Relaxed structures: Pm-3m SrTl(110) on P6/mmm YSi2(11-20)

6 cells of SrTl(110) on 5 of YSi2(11-20), with [1-11] along [1-100]; the film is strained by +0.8% and +0.6% in the plane and −0.2% along its normal. The learned potential PET-MAD placed the film on the substrate, for up to three pairs of terminations. DFT then relaxed up to 6 Å on each side of the interface, with the rest of the substrate held and the rest of the film rigid, and the same atoms of each slab alone.

The interface (60 Si, 30 Sr, 30 Tl and 30 Y atoms), relaxed in r2SCAN+rVV10:
150
Lattice="0 7.0437 0 -19.8767 0 0 0 0 38.4" pbc="T T F"
Si -17.89 1.231 7.034
Si -13.915 1.231 7.034
Si -9.939 1.231 7.034
Si -5.964 1.231 7.034
Si -1.988 1.231 7.034
Si -17.892 5.827 7.037
Si -13.916 5.827 7.037
Si -9.941 5.827 7.037
Si -5.966 5.827 7.037
Si -1.99 5.827 7.037
Y -15.906 3.533 7.303
Y -11.931 3.533 7.303
Y -7.955 3.533 7.303
Y -3.98 3.533 7.303
Y -0.005 3.533 7.303
Y -15.904 0.005 9.092
Y -11.929 0.005 9.092
Y -7.954 0.005 9.092
Y -3.978 0.005 9.092
Y -0.003 0.005 9.092
Si -17.891 2.324 9.118
Si -13.916 2.324 9.118
Si -9.941 2.324 9.118
Si -5.965 2.324 9.118
Si -1.99 2.324 9.118
Si -17.893 4.73 9.121
Si -13.918 4.73 9.121
Si -9.943 4.73 9.121
Si -5.967 4.73 9.121
Si -1.992 4.73 9.121
Si -17.89 1.167 11.136
Si -13.915 1.167 11.136
Si -9.94 1.167 11.136
Si -5.964 1.167 11.136
Si -1.989 1.167 11.136
Y -15.903 3.525 11.148
Y -11.928 3.525 11.148
Y -7.952 3.525 11.148
Y -3.977 3.525 11.148
Y -0.002 3.525 11.148
Si -17.886 5.884 11.139
Si -13.911 5.884 11.139
Si -9.935 5.884 11.139
Si -5.96 5.884 11.139
Si -1.984 5.884 11.139
Y -15.901 0.002 13.079
Y -11.927 0.004 13.11
Y -7.939 0.018 13.123
Y 0 0 13.111
Si -17.886 2.328 13.131
Si -13.911 2.394 13.101
Si -17.893 4.652 13.102
Si -13.919 4.718 13.131
Y -3.986 7.031 13.123
Si -9.934 2.363 13.152
Si -5.965 2.356 13.173
Si -2 2.355 13.156
Si -9.929 4.691 13.154
Si -5.961 4.688 13.172
Si -1.995 4.684 13.154
Si -13.956 1.141 15.059
Y -19.874 3.501 15.14
Y -15.901 3.524 15.072
Y -11.93 3.548 15.136
Si -17.846 5.909 15.057
Si -17.848 1.238 15.188
Si -9.965 1.247 15.211
Si -5.957 1.188 15.202
Si -1.977 1.154 15.171
Y -7.979 3.548 15.235
Y -3.949 3.5 15.24
Si -13.955 5.813 15.185
Si -1.963 5.801 15.214
Si -9.95 5.894 15.166
Si -5.97 5.863 15.197
Y -12.034 0.005 16.871
Y -19.767 7.042 16.871
Y -15.9 0.005 17.005
Y -8.005 0.055 16.975
Y -3.926 6.994 16.983
Si -13.918 2.311 17.062
Si -17.879 4.742 17.063
Si -1.864 2.245 17.336
Si -6.046 2.325 17.283
Si -17.833 2.391 17.27
Si -13.968 4.663 17.27
Si -5.891 4.727 17.277
Si -10.061 4.806 17.333
Si -10.098 2.37 17.378
Si -1.83 4.684 17.388
Sr -4.046 2.859 19.594
Sr -7.881 4.239 19.609
Tl -17.918 1.197 19.804
Tl -13.892 5.886 19.797
Tl -11.261 3.804 19.949
Sr -10.565 0.304 20.012
Tl -7.209 0.913 20.02
Sr -14.395 2.255 20.042
Tl -0.676 3.294 19.954
Sr -17.422 4.83 20.048
Tl -4.707 6.179 20.044
Sr -1.367 6.798 20.008
Tl -5.967 3.548 22.55
Tl -2.722 1.234 22.707
Tl -9.23 5.861 22.715
Sr -15.909 0.025 22.793
Tl -12.544 1.268 22.792
Sr -19.205 2.288 22.807
Sr -12.618 4.802 22.806
Tl -19.275 5.821 22.794
Sr -5.977 0.029 22.939
Sr -9.253 2.406 22.886
Tl -15.91 3.545 22.913
Sr -2.689 4.693 22.884
Sr -10.94 0.027 25.663
Sr -1.002 0.027 25.663
Tl -17.566 1.2 25.663
Tl -7.628 1.2 25.663
Sr -14.253 2.374 25.663
Sr -4.315 2.374 25.663
Tl -10.94 3.549 25.663
Tl -1.002 3.549 25.663
Sr -17.566 4.722 25.663
Sr -7.628 4.722 25.663
Tl -14.253 5.896 25.663
Tl -4.315 5.896 25.663
Sr -15.909 0.025 28.46
Sr -5.971 0.025 28.46
Sr -19.222 2.373 28.46
Sr -9.283 2.373 28.46
Sr -12.596 4.721 28.46
Sr -2.658 4.721 28.46
Tl -12.594 1.199 28.619
Tl -2.655 1.199 28.619
Tl -15.906 3.547 28.619
Tl -5.968 3.547 28.619
Tl -19.219 5.895 28.619
Tl -9.281 5.895 28.619
Tl -17.559 1.206 31.239
Tl -7.62 1.206 31.239
Tl -10.933 3.554 31.239
Tl -0.995 3.554 31.239
Tl -14.246 5.902 31.239
Tl -4.308 5.902 31.239
Sr -10.936 0.031 31.433
Sr -0.997 0.031 31.433
Sr -14.248 2.378 31.433
Sr -4.31 2.378 31.433
Sr -17.561 4.726 31.433
Sr -7.623 4.726 31.433

The strained slab of Pm-3m SrTl(110) alone (30 Sr and 30 Tl atoms), relaxed in r2SCAN+rVV10:
60
Lattice="0 7.0437 0 -19.8767 0 0 0 0 25.6" pbc="T T F"
Sr -0.849 0.252 7.005
Sr -4.434 2.197 7.028
Sr -14.1 2.602 7.007
Sr -17.686 4.542 7.029
Sr -7.475 4.951 7.004
Sr -11.06 6.893 7.031
Tl -17.252 1.02 7.127
Tl -7.902 1.437 7.129
Tl -10.625 3.37 7.127
Tl -1.277 3.782 7.13
Tl -4 5.718 7.126
Tl -14.53 6.132 7.125
Tl -12.623 1.208 9.802
Tl -2.648 1.176 9.806
Tl -15.9 3.524 9.807
Tl -5.997 3.557 9.799
Tl -19.248 5.903 9.8
Tl -9.274 5.87 9.807
Sr -5.97 0.036 9.966
Sr -19.221 2.382 9.966
Sr -12.595 4.73 9.968
Sr -15.925 0.004 10.061
Sr -9.3 2.352 10.063
Sr -2.675 4.702 10.063
Sr -10.945 0.026 12.81
Sr -1.007 0.026 12.81
Tl -17.571 1.2 12.81
Tl -7.633 1.2 12.81
Sr -14.258 2.374 12.81
Sr -4.32 2.374 12.81
Tl -10.945 3.548 12.81
Tl -1.007 3.548 12.81
Sr -17.571 4.722 12.81
Sr -7.633 4.722 12.81
Tl -14.258 5.896 12.81
Tl -4.32 5.896 12.81
Sr -15.914 0.024 15.607
Sr -5.975 0.024 15.607
Sr -19.227 2.372 15.607
Sr -9.288 2.372 15.607
Sr -12.601 4.72 15.607
Sr -2.663 4.72 15.607
Tl -12.599 1.199 15.765
Tl -2.66 1.199 15.765
Tl -15.911 3.547 15.765
Tl -5.973 3.547 15.765
Tl -19.224 5.895 15.765
Tl -9.286 5.895 15.765
Tl -17.564 1.206 18.386
Tl -7.625 1.206 18.386
Tl -10.938 3.554 18.386
Tl -1 3.554 18.386
Tl -14.251 5.902 18.386
Tl -4.312 5.902 18.386
Sr -10.941 0.03 18.579
Sr -1.002 0.03 18.579
Sr -14.253 2.378 18.579
Sr -4.315 2.378 18.579
Sr -17.566 4.726 18.579
Sr -7.628 4.726 18.579
